Relaxed structures from a DFT study of interstitial F in amorphous In-Ga-Zn oxide (In:Ga:Zn = 10:1:1)

They can include metastable forms and reference structures, such as a clean host or a free molecule. Learned potentials proposed many of the starting structures, and made any amorphous part.

A periodic cell (FGa6In60O105Zn6, charge -1), relaxed in r2SCAN:
178
Lattice="13.3139 0 0 0 13.3139 0 0 0 13.3139" pbc="T T T"
O 7.614 4.988 0.001
O 2.353 4.887 0.1
O 1.843 7.79 0.086
In 13.01 7.888 0.105
Zn 10.799 5.771 0.171
O 8.65 10.722 0.213
O 12.467 2.272 0.291
In 6.337 3.289 0.278
In 6.253 6.71 0.326
O 1.936 2.38 0.516
O 12.729 5.702 0.64
In 6.741 9.677 0.597
In 10.257 9.631 0.784
In 2.97 9.597 0.947
O 6.144 11.679 0.867
O 10.062 0.239 1.006
O 4.888 8.472 0.974
In 13.02 11.507 1.026
In 8.169 12.658 0.973
O 4.677 2.301 1.092
O 4.831 5.468 1.265
In 0.541 1.167 1.425
In 2.975 6.51 1.389
O 9.627 3.191 1.638
Ga 8.512 4.723 1.697
O 1.372 10.682 1.827
In 3.006 3.503 1.97
O 10.012 5.851 1.961
O 11.421 10.803 2.201
O 6.927 0.501 2.346
O 7.008 3.627 2.299
O 7.428 6.285 2.303
O 12.734 7.997 2.336
O 12.887 13.091 2.517
O 2.741 8.209 2.647
In 5.227 12.232 2.601
O 9.508 9.098 2.744
O 3.798 10.698 2.723
O 2.164 5.249 2.845
O 6.695 9.367 2.774
In 11.928 5.88 2.926
In 10.8 12.805 2.926
In 5.657 2.076 3.034
O 12.111 3.671 3.15
O 8.833 11.957 3.196
O 4.218 0.548 3.311
O 1.62 2.044 3.261
Ga 10.372 2.967 3.287
In 5.895 5.238 3.303
In 4.797 8.707 3.335
In 8.751 7.275 3.481
Ga 2.088 10.907 3.523
O 4.376 3.699 3.572
In 11.46 9.202 3.62
In 1.081 7.869 3.852
O 10.022 1.276 3.972
O 4.716 6.752 4.09
In 7.96 10.268 4.154
In 7.814 0.18 4.299
Ga 2.74 0.91 4.297
O 10.673 7.13 4.262
O 6.332 11.848 4.385
O 9.636 4.15 4.5
O 13.193 6.293 4.502
O 1.934 12.528 4.45
In 0.206 3.115 4.556
O 0.989 9.872 4.615
In 3.234 5.381 4.736
O 6.726 1.938 4.872
O 11.41 12.358 4.928
O 6.961 5.22 5.112
O 8.253 8.434 5.221
O 4.395 9.675 5.181
In 0.062 12.555 5.346
Zn 7.882 3.534 5.379
O 1.621 4.261 5.505
O 2.185 7.15 5.534
O 13.148 1.326 5.679
O 11.56 9.43 5.662
O 3.346 1.614 5.848
In 10.495 0.645 6.032
Ga 10.568 4.179 6.15
In 5.341 11.283 6.176
O 8.63 13.128 6.167
O 12.386 3.944 6.274
O 4.287 4.253 6.331
In 10.67 7.599 6.288
In 5.33 1.962 6.531
In 0.545 5.864 6.478
In 3.33 8.616 6.582
O 9.628 2.633 6.659
O 7.259 10.556 6.691
Zn 2.703 3.24 6.768
In 5.873 5.424 6.926
O 10.071 5.708 6.993
In 13.141 9.551 7.002
O 5.806 13.184 7.138
O 0.329 11.645 7.249
O 6.837 3.362 7.264
O 12.614 7.394 7.328
In 7.511 8.572 7.267
O 4.548 7.184 7.426
In 12.869 2.047 7.64
O 1.727 9.246 7.769
O 4.215 10.532 7.823
O 11.399 0.385 7.874
O 9.517 8.33 7.924
In 7.818 12.333 7.885
O 7.281 6.547 7.984
O 1.369 3.022 8.124
O 1.927 5.848 8.091
In 8.497 2.803 8.421
O 2.839 13.121 8.361
O 4.441 1.936 8.526
In 2.233 11.172 8.467
F 11.415 3.007 8.679
In 9.223 6.244 8.838
Zn 12.845 12.535 8.819
Ga 3.429 6.615 8.876
O 12.074 9.562 9.002
Zn 10.113 9.811 9.047
In 4.826 13.139 9.084
O 8.531 0.863 9.23
O 9.307 11.575 9.178
O 4.91 5.386 9.251
O 6.784 8.851 9.298
O 0.219 0.978 9.394
In 2.285 1.56 9.361
In 12.428 7.417 9.499
O 6.545 11.87 9.528
Zn 10.353 0.057 9.639
O 9.479 4.25 9.606
O 12.685 5.371 9.601
In 1.269 4.583 9.692
In 5.059 3.368 9.838
In 5.155 10.046 9.769
O 3.842 8.301 9.879
In 6.133 6.986 9.984
O 7.107 3.155 10.133
O 1.038 11.262 10.217
O 10.566 6.966 10.272
O 2.951 3.497 10.401
In 11.447 3.921 10.549
O 3.991 11.674 10.485
O 2.4 6.254 10.634
O 11.843 12.396 10.553
O 7.995 6.334 10.727
In 12.535 10.403 10.936
In 7.404 1.194 11.002
O 9.694 9.685 11.02
In 8.114 11.038 11.007
O 5.31 0.802 11.078
O 10.914 1.733 11.228
O 0.114 3.346 11.221
O 0.12 8.305 11.184
O 2.137 0.895 11.319
In 2.27 8.299 11.316
In 8.373 4.343 11.441
In 12.944 1.018 11.458
In 9.249 7.787 11.685
In 3.684 5.102 11.844
O 5.218 6.517 11.837
O 6.233 10.262 11.773
In 2.234 12.119 11.788
O 4.952 3.405 12.021
O 7.648 12.8 12.135
In 5.399 12.188 12.187
O 10.353 4.337 12.318
O 2.652 10.121 12.322
In 3.649 1.611 12.608
O 8.08 2.392 12.608
O 12.28 10.033 13.019
O 0.438 12.961 13
In 0.431 3.979 13.191
O 10.815 7.753 13.199
O 7.802 8.02 13.194
O 3.701 12.869 13.209
In 10.284 2.103 13.263

A periodic cell (FGa6In60O105Zn6, charge -1), relaxed in HSE06:
178
Lattice="13.3139 0 0 0 13.3139 0 0 0 13.3139" pbc="T T T"
In 10.325 2.132 0.039
O 2.353 4.882 0.108
O 1.827 7.79 0.087
In 13 7.906 0.116
Zn 10.811 5.804 0.215
In 6.344 3.279 0.264
In 6.229 6.713 0.295
O 8.639 10.708 0.276
O 1.956 2.364 0.518
O 12.447 2.442 0.525
O 12.742 5.755 0.628
In 6.713 9.691 0.56
In 10.248 9.636 0.818
O 6.14 11.705 0.847
O 4.855 8.494 0.926
In 2.954 9.604 0.923
O 10.043 0.253 1.034
In 13.006 11.533 0.991
In 8.17 12.655 0.965
O 4.689 2.304 1.081
O 4.815 5.504 1.243
In 0.527 1.198 1.416
In 2.956 6.514 1.396
O 9.604 3.209 1.688
Ga 8.496 4.742 1.693
O 1.38 10.739 1.764
In 3.002 3.498 1.963
O 10.012 5.854 1.998
O 11.429 10.795 2.2
O 6.984 3.638 2.284
O 7.433 6.291 2.308
O 6.932 0.489 2.354
O 12.705 8.005 2.358
O 12.867 13.098 2.451
O 2.715 8.223 2.623
In 5.231 12.224 2.594
O 6.637 9.414 2.711
O 3.786 10.71 2.703
O 2.163 5.24 2.836
O 9.507 9.092 2.777
In 10.805 12.811 2.929
In 5.655 2.073 3.019
In 11.912 5.921 2.981
O 8.844 11.962 3.217
O 4.22 0.545 3.292
O 1.614 2.059 3.262
Ga 10.355 2.992 3.333
O 12.068 3.756 3.269
In 5.878 5.25 3.272
In 4.77 8.722 3.309
O 4.377 3.702 3.54
In 8.727 7.273 3.515
Ga 2.069 10.945 3.469
In 11.454 9.215 3.642
In 1.083 7.911 3.863
O 10.056 1.282 3.985
O 4.682 6.759 4.013
In 7.934 10.259 4.071
In 7.797 0.163 4.299
Ga 2.745 0.922 4.282
O 10.628 7.135 4.306
O 6.327 11.833 4.379
O 1.92 12.552 4.417
In 0.208 3.111 4.573
O 9.586 4.109 4.583
O 13.164 6.387 4.557
O 0.988 9.906 4.551
In 3.239 5.382 4.709
O 6.707 1.919 4.86
O 11.447 12.38 4.918
O 6.9 5.235 5.101
O 8.09 8.455 5.157
O 4.395 9.659 5.171
Zn 7.818 3.553 5.37
In 0.086 12.564 5.371
O 1.612 4.288 5.492
O 2.207 7.159 5.519
O 13.252 1.325 5.697
O 11.615 9.379 5.678
O 3.375 1.628 5.825
In 10.481 0.624 6.027
Ga 10.575 4.129 6.195
In 5.343 11.25 6.166
O 8.617 13.127 6.162
O 12.393 3.898 6.305
O 4.269 4.291 6.31
In 10.766 7.538 6.324
In 5.344 1.924 6.538
In 0.607 5.903 6.476
In 3.348 8.61 6.58
O 9.707 2.576 6.748
Zn 2.705 3.246 6.743
O 7.225 10.535 6.729
In 5.855 5.421 6.931
O 10.126 5.675 7.031
In 13.135 9.551 7.062
O 5.795 13.156 7.133
O 6.861 3.334 7.243
In 7.515 8.548 7.238
O 0.356 11.629 7.237
O 4.534 7.178 7.44
O 12.653 7.373 7.393
In 12.884 2.056 7.628
O 1.74 9.265 7.732
O 11.446 0.356 7.826
O 4.216 10.516 7.81
In 7.789 12.295 7.848
O 9.517 8.304 7.854
O 7.296 6.523 7.962
O 1.39 3.024 8.128
O 1.908 5.86 8.129
In 8.505 2.784 8.438
In 2.261 11.174 8.447
O 2.868 13.117 8.362
O 4.477 1.93 8.531
F 11.504 2.973 8.786
In 9.226 6.216 8.835
Zn 12.901 12.535 8.807
Ga 3.429 6.609 8.898
O 12.073 9.554 9.025
Zn 10.099 9.737 9.05
O 9.286 11.52 9.102
In 4.843 13.13 9.092
O 8.558 0.848 9.25
O 4.927 5.369 9.223
In 2.313 1.563 9.342
O 6.741 8.807 9.267
O 0.254 0.975 9.37
In 12.431 7.399 9.547
O 6.546 11.845 9.506
Zn 10.336 13.22 9.486
O 9.499 4.228 9.62
In 1.27 4.568 9.712
In 5.07 3.363 9.848
O 12.704 5.379 9.777
In 5.141 10.016 9.753
O 3.798 8.307 9.882
In 6.156 6.944 9.964
O 7.117 3.143 10.136
O 10.53 7.045 10.227
O 1.041 11.296 10.18
O 2.966 3.508 10.384
O 4.004 11.652 10.468
O 11.834 12.391 10.508
In 11.463 3.893 10.637
O 2.417 6.238 10.652
O 8.009 6.317 10.719
In 12.573 10.417 10.926
In 8.073 11.045 10.948
In 7.443 1.189 11.017
O 9.6 9.68 10.995
O 5.361 0.774 11.064
O 0.123 8.32 11.19
O 2.205 0.881 11.282
O 0.141 3.296 11.278
In 2.262 8.28 11.329
In 12.938 0.988 11.39
O 10.987 1.797 11.378
In 8.385 4.336 11.447
In 9.226 7.793 11.688
O 5.228 6.471 11.801
O 6.221 10.275 11.754
In 2.257 12.123 11.754
In 3.681 5.077 11.856
O 4.945 3.381 12.019
O 7.683 12.779 12.119
In 5.409 12.194 12.17
O 10.333 4.396 12.343
O 2.588 10.123 12.307
In 3.648 1.597 12.622
O 8.085 2.399 12.615
O 12.279 10.058 12.998
O 0.399 13.014 12.954
In 0.428 4.006 13.218
O 10.79 7.792 13.2
O 7.754 8.023 13.162
O 3.708 12.858 13.174
O 7.596 4.988 13.312
